Relaxed structures from a DFT study of N at the coincidence interface of Ru(0001) with N-terminated wurtzite AlN(000-1)

They can include metastable forms and reference structures, such as a clean host or a free molecule. Learned potentials proposed many of the starting structures, and made any amorphous part.

A slab (Al36N37Ru84, net moment 0.7 μB), relaxed in r2SCAN with the first 30 atoms held:
157
Lattice="8.1129 4.684 0 -8.1129 4.684 0 0 0 36.14" pbc="T T F"
N 0.907 1.561 13.848
N -1.787 3.129 13.848
N 3.621 3.129 13.848
N -4.502 4.696 13.848
N 0.906 4.696 13.848
N 6.315 4.696 13.848
N -1.798 6.245 13.848
N 3.611 6.245 13.848
N 0.917 7.813 13.848
Al -2.706 1.585 14.47
Al 2.703 1.585 14.47
Al -5.38 3.128 14.47
Al 0.029 3.128 14.47
Al -2.706 4.672 14.47
Al 2.702 4.672 14.47
Al -0.001 6.269 14.47
Al -2.675 7.812 14.47
Al -0.002 9.356 14.47
Ru -3.597 3.128 16.94
Ru 1.811 3.128 16.94
Ru -0.893 7.812 16.94
Ru 0.455 0.797 16.967
Ru -0.9 3.12 16.967
Ru 4.509 3.12 16.967
Ru -4.939 5.469 16.967
Ru -2.249 5.481 16.967
Ru 0.47 5.468 16.967
Ru 3.16 5.481 16.967
Ru 5.879 5.468 16.967
Ru 1.804 7.804 16.967
N 5.384 6.186 3.937
N 5.418 6.232 5.05
N -2.67 1.557 6.314
N -2.695 4.706 6.42
N -0.018 0.024 6.473
N 2.724 1.595 6.524
N 2.721 4.69 6.519
N -0.022 6.27 6.521
N 5.393 3.123 6.642
N -5.386 3.153 6.567
Al 0.903 7.82 6.849
Al -4.496 4.727 6.862
Al -1.787 6.213 6.925
Al 3.559 3.133 6.957
Al 1.058 4.989 7.038
Al 3.425 6.258 7.009
Al 1.108 1.236 7.074
Al -2.168 3.239 7.14
Al 6.43 4.545 7.058
N 0.897 1.577 8.909
N -1.79 3.087 8.896
N 3.622 3.136 8.94
N -4.48 4.699 8.917
N 0.89 4.664 8.89
N 6.306 4.707 8.927
N -1.808 6.251 8.923
N 3.657 6.253 8.902
N 0.905 7.822 8.915
Al -5.401 3.154 9.4
Al 2.728 4.678 9.437
Al -5.371 6.256 9.431
Al -0.01 6.275 9.418
Al 0.024 3.119 9.477
Al -2.718 4.73 9.475
Al 5.406 6.218 9.531
Al -2.707 7.8 9.455
Al 0.009 9.356 9.465
N 0.005 0.009 11.38
N -2.695 1.57 11.404
N 2.708 1.57 11.37
N -5.395 3.126 11.359
N 0.006 3.128 11.373
N 5.422 3.131 11.382
N -2.689 4.68 11.381
N 2.706 4.696 11.364
N 0.009 6.248 11.362
Al 0.913 1.562 11.933
Al 3.615 3.13 11.919
Al -4.506 4.689 11.916
Al 0.907 4.7 11.928
Al 6.321 4.684 11.944
Al -1.789 6.25 11.925
Al 3.599 6.255 11.933
Al 0.919 7.808 11.911
Al -1.789 3.132 11.951
Ru -0.892 1.567 19.046
Ru 1.835 1.571 19.042
Ru -4.957 3.888 19.043
Ru -2.259 3.928 19.043
Ru 0.452 3.888 19.043
Ru 3.149 3.928 19.042
Ru 5.861 3.888 19.043
Ru -3.596 6.251 19.045
Ru -0.87 6.255 19.042
Ru 1.812 6.251 19.045
Ru 4.539 6.255 19.042
Ru 0.445 8.612 19.042
Ru 0.466 0.794 21.161
Ru -3.597 3.128 21.162
Ru -0.903 3.129 21.161
Ru 1.812 3.128 21.162
Ru 4.506 3.129 21.161
Ru -4.946 5.462 21.161
Ru -2.239 5.478 21.161
Ru 0.463 5.462 21.161
Ru 3.17 5.478 21.161
Ru 5.871 5.462 21.161
Ru -0.892 7.812 21.162
Ru 1.802 7.813 21.16
Ru -0.893 1.566 23.307
Ru 1.813 1.567 23.308
Ru -4.951 3.907 23.307
Ru -2.247 3.91 23.308
Ru 0.458 3.907 23.307
Ru 3.162 3.91 23.308
Ru 5.867 3.907 23.307
Ru -3.598 6.25 23.307
Ru -0.892 6.251 23.308
Ru 1.811 6.25 23.307
Ru 4.517 6.251 23.308
Ru 0.458 8.594 23.308
Ru 0.459 0.785 25.447
Ru -3.597 3.129 25.447
Ru -0.891 3.128 25.447
Ru 1.811 3.129 25.447
Ru 4.517 3.128 25.447
Ru -4.95 5.471 25.447
Ru -2.246 5.469 25.447
Ru 0.459 5.471 25.447
Ru 3.163 5.469 25.447
Ru 5.867 5.471 25.447
Ru -0.893 7.813 25.447
Ru 1.813 7.812 25.447
Ru -0.891 1.569 27.58
Ru 1.814 1.568 27.581
Ru -4.947 3.91 27.581
Ru -2.243 3.911 27.581
Ru 0.462 3.91 27.581
Ru 3.166 3.911 27.581
Ru 5.871 3.91 27.581
Ru -3.595 6.253 27.58
Ru -0.89 6.252 27.581
Ru 1.814 6.253 27.58
Ru 4.518 6.252 27.581
Ru 0.462 8.595 27.581
Ru 0.463 0.788 29.626
Ru -3.595 3.13 29.626
Ru -0.891 3.13 29.626
Ru 1.814 3.13 29.626
Ru 4.518 3.13 29.626
Ru -4.946 5.471 29.626
Ru -2.241 5.472 29.626
Ru 0.462 5.471 29.626
Ru 3.167 5.472 29.626
Ru 5.871 5.471 29.626
Ru -0.89 7.814 29.626
Ru 1.814 7.814 29.626

A slab (Al36N36Ru84, net moment 3.9 μB), relaxed in r2SCAN with the first 30 atoms held:
156
Lattice="8.1129 4.684 0 -8.1129 4.684 0 0 0 36.14" pbc="T T F"
N 0.907 1.561 13.848
N -1.787 3.129 13.848
N 3.621 3.129 13.848
N -4.502 4.696 13.848
N 0.906 4.696 13.848
N 6.315 4.696 13.848
N -1.798 6.245 13.848
N 3.611 6.245 13.848
N 0.917 7.813 13.848
Al -2.706 1.585 14.47
Al 2.703 1.585 14.47
Al -5.38 3.128 14.47
Al 0.029 3.128 14.47
Al -2.706 4.672 14.47
Al 2.702 4.672 14.47
Al -0.001 6.269 14.47
Al -2.675 7.812 14.47
Al -0.002 9.356 14.47
Ru -3.597 3.128 16.94
Ru 1.811 3.128 16.94
Ru -0.893 7.812 16.94
Ru 0.455 0.797 16.967
Ru -0.9 3.12 16.967
Ru 4.509 3.12 16.967
Ru -4.939 5.469 16.967
Ru -2.249 5.481 16.967
Ru 0.47 5.468 16.967
Ru 3.16 5.481 16.967
Ru 5.879 5.468 16.967
Ru 1.804 7.804 16.967
N 5.35 6.203 5.034
N -2.681 1.553 6.375
N -0.014 0.011 6.501
N 2.723 1.588 6.505
N -2.689 4.707 6.472
N 2.722 4.684 6.522
N -0.015 6.261 6.509
N -5.394 3.144 6.649
N 5.402 3.125 6.67
Al -4.457 4.779 6.903
Al -1.764 6.196 6.942
Al 0.828 7.814 6.907
Al 3.539 3.127 6.953
Al 6.393 4.654 7.005
Al 1.075 5.001 7.046
Al 3.558 6.191 6.98
Al 1.103 1.243 7.06
Al -2.146 3.19 7.099
N 0.899 1.583 8.899
N -1.784 3.097 8.892
N 3.629 3.131 8.929
N -4.498 4.681 8.906
N 0.893 4.666 8.892
N 6.298 4.701 8.916
N -1.806 6.261 8.924
N 3.644 6.267 8.899
N 0.925 7.815 8.91
Al 2.73 4.679 9.432
Al -5.378 6.257 9.434
Al -0.007 6.267 9.43
Al 0.001 9.361 9.443
Al -5.397 3.14 9.457
Al 0.018 3.122 9.475
Al 5.411 3.124 9.468
Al -2.708 4.717 9.451
Al 5.412 6.227 9.516
N 0.006 0.006 11.365
N -2.695 1.571 11.396
N 2.709 1.568 11.365
N -5.395 3.126 11.377
N 0.007 3.128 11.372
N 5.422 3.132 11.386
N -2.693 4.682 11.368
N 2.709 4.694 11.359
N 0.01 6.25 11.362
Al 0.912 1.56 11.932
Al -1.79 3.134 11.947
Al 3.615 3.13 11.924
Al -4.501 4.692 11.927
Al 0.91 4.698 11.93
Al 6.322 4.687 11.942
Al -1.792 6.248 11.926
Al 3.605 6.249 11.939
Al 0.914 7.81 11.923
Ru -0.892 1.567 19.046
Ru 1.835 1.571 19.042
Ru -4.957 3.888 19.043
Ru -2.259 3.928 19.043
Ru 0.452 3.888 19.043
Ru 3.149 3.928 19.043
Ru 5.861 3.888 19.043
Ru -3.596 6.251 19.046
Ru -0.869 6.255 19.042
Ru 1.812 6.251 19.046
Ru 4.539 6.255 19.042
Ru 0.445 8.612 19.043
Ru 0.466 0.794 21.161
Ru -3.597 3.128 21.162
Ru -0.903 3.13 21.161
Ru 1.812 3.128 21.162
Ru 4.506 3.129 21.161
Ru -4.946 5.462 21.161
Ru -2.239 5.478 21.161
Ru 0.463 5.462 21.161
Ru 3.17 5.478 21.161
Ru 5.871 5.462 21.161
Ru -0.892 7.812 21.162
Ru 1.802 7.813 21.16
Ru -0.893 1.566 23.307
Ru 1.813 1.567 23.308
Ru -4.951 3.907 23.308
Ru -2.247 3.91 23.308
Ru 0.458 3.907 23.308
Ru 3.162 3.91 23.308
Ru 5.867 3.907 23.308
Ru -3.598 6.25 23.307
Ru -0.891 6.251 23.308
Ru 1.811 6.25 23.307
Ru 4.517 6.251 23.308
Ru 0.458 8.594 23.308
Ru 0.459 0.785 25.447
Ru -3.597 3.129 25.447
Ru -0.891 3.128 25.447
Ru 1.811 3.129 25.447
Ru 4.517 3.128 25.447
Ru -4.95 5.471 25.447
Ru -2.246 5.469 25.447
Ru 0.459 5.471 25.447
Ru 3.163 5.469 25.447
Ru 5.867 5.471 25.447
Ru -0.893 7.813 25.447
Ru 1.813 7.812 25.447
Ru -0.89 1.569 27.58
Ru 1.814 1.568 27.581
Ru -4.947 3.91 27.581
Ru -2.243 3.911 27.581
Ru 0.462 3.91 27.581
Ru 3.166 3.911 27.581
Ru 5.871 3.91 27.581
Ru -3.595 6.253 27.58
Ru -0.89 6.252 27.581
Ru 1.814 6.253 27.58
Ru 4.518 6.252 27.581
Ru 0.462 8.595 27.581
Ru 0.463 0.789 29.626
Ru -3.595 3.13 29.626
Ru -0.891 3.13 29.626
Ru 1.814 3.13 29.626
Ru 4.518 3.13 29.626
Ru -4.946 5.471 29.626
Ru -2.241 5.473 29.626
Ru 0.462 5.471 29.626
Ru 3.167 5.473 29.626
Ru 5.871 5.471 29.626
Ru -0.89 7.814 29.626
Ru 1.814 7.814 29.626
